Relaxed structures from a DFT study of the aqueous oxidation of the Ge-Ge bond of GeH2F-GeH3 (a cluster model of germanium) by peracetic acid; 3 further explicit waters, multistep oxidation

They can include metastable forms and fragments. Learned potentials proposed many of the starting structures.

The reactants' complex (2 C, 1 F, 2 Ge, 15 H and 6 O atoms, singlet), relaxed in B3LYP-D4 in a continuum of water:
26
pbc="F F F"
F -1.943 2.324 -0.861
Ge -0.25 2.499 -1.542
Ge 1.25 1.89 0.278
O -1.612 -1.878 -0.359
O -0.775 -1.338 -1.386
C 0.522 -1.681 -1.247
C 1.34 -1.134 -2.376
O 0.949 -2.342 -0.32
O -2.446 0.241 0.866
O -0.823 0.181 3.057
O 0.164 -2.286 2.388
H -0.301 1.578 -2.77
H -0.235 3.984 -1.945
H 1.13 0.397 0.604
H 2.687 2.223 -0.159
H 0.874 2.726 1.515
H -1.936 -1.028 0.108
H 1.987 -0.342 -1.969
H 1.982 -1.938 -2.765
H 0.715 -0.718 -3.175
H -2.267 1.026 0.31
H -1.86 0.325 1.661
H -0.393 -0.686 2.847
H -0.111 0.836 2.995
H 0.356 -2.321 1.426
H 0.997 -2.533 2.818

The products' complex (2 C, 1 F, 2 Ge, 15 H and 6 O atoms, singlet), relaxed in B3LYP-D4 in a continuum of water:
26
pbc="F F F"
F -3.061 2.623 0.44
Ge -1.89 1.297 0.809
Ge -1.289 0.289 -2.226
O -0.929 1.22 -0.691
O -0.044 -0.812 1.582
C 0.11 -1.838 0.761
C -1.143 -2.635 0.551
O 1.181 -2.094 0.216
O 2.007 0.746 1.916
O 2.884 -0.348 -1.264
O 1.616 2.041 -0.438
H -2.79 0.082 0.997
H -1.026 1.876 1.921
H -1.16 1.322 -3.353
H -2.714 -0.267 -2.084
H -0.227 -0.813 -2.31
H 2.333 -0.939 -0.713
H -0.926 -3.555 -0.005
H -1.855 -2.02 -0.021
H -1.613 -2.867 1.517
H 2.858 0.285 1.855
H 1.96 1.31 1.103
H 2.528 0.544 -1.071
H 0.812 -0.267 1.69
H 0.654 1.832 -0.571
H 1.721 2.988 -0.612

An intermediate (2 C, 1 F, 2 Ge, 15 H and 6 O atoms, singlet), relaxed in B3LYP-D4 in a continuum of water:
26
pbc="F F F"
F -2.553 1.423 -0.342
Ge -1.432 0.822 1.087
Ge 0.384 2.395 0.707
O 0.599 0.238 -2.875
O 0.157 -1.008 -2.328
C 0.81 -1.353 -1.202
C 0.363 -2.7 -0.722
O 1.661 -0.656 -0.683
O -1.62 1.6 -2.816
O -0.212 -0.078 2.932
O 2.146 -1.044 2.027
H -2.456 1.11 2.192
H -1.352 -0.631 0.615
H 0.046 3.711 1.438
H 1.718 1.857 1.248
H 0.512 2.687 -0.798
H -0.269 0.767 -2.864
H -0.563 -3.024 -1.212
H 0.227 -2.656 0.368
H 1.165 -3.421 -0.943
H -2.003 1.537 -1.906
H -2.289 1.219 -3.405
H -0.008 0.602 3.592
H 0.67 -0.435 2.639
H 2.248 -1.992 2.199
H 2.051 -0.97 1.05

An intermediate (2 C, 1 F, 2 Ge, 15 H and 6 O atoms, singlet), relaxed in B3LYP-D4 in a continuum of water:
26
pbc="F F F"
F -0.08 2.126 2.238
Ge -0.077 0.149 1.641
Ge 2.355 0.235 1.7
O 0.042 -1.769 0.984
O -1.284 -2.267 0.723
C -1.602 -2.314 -0.574
C -2.976 -2.876 -0.784
O -0.858 -1.949 -1.472
O 0.447 2.118 -1.81
O 1.284 -0.256 -1.639
O 0.695 3.489 0.231
H -0.872 -0.209 2.907
H -0.922 0.578 0.433
H 2.871 1.353 0.775
H 3.003 -1.097 1.272
H 2.812 0.556 3.139
H 0.549 -0.896 -1.469
H -3.475 -3.114 0.163
H -3.57 -2.141 -1.349
H -2.888 -3.785 -1.399
H -0.502 2.09 -2.025
H 0.566 2.685 -0.898
H 0.779 1.13 -1.713
H 1.664 -0.52 -2.492
H 1.631 3.704 0.368
H 0.405 2.981 1.052

A reactant or product on its own (1 F, 2 Ge, 5 H and 1 O atoms, singlet), relaxed in B3LYP-D4 in a continuum of water:
9
pbc="F F F"
F 0.541 -1.187 2.139
Ge 0.908 0.352 1.28
O 0.71 -0.046 -0.436
Ge -0.829 -0.231 -1.399
H -0.161 1.327 1.775
H 2.388 0.612 1.546
H -1.183 -1.727 -1.388
H -1.909 0.627 -0.717
H -0.465 0.274 -2.801
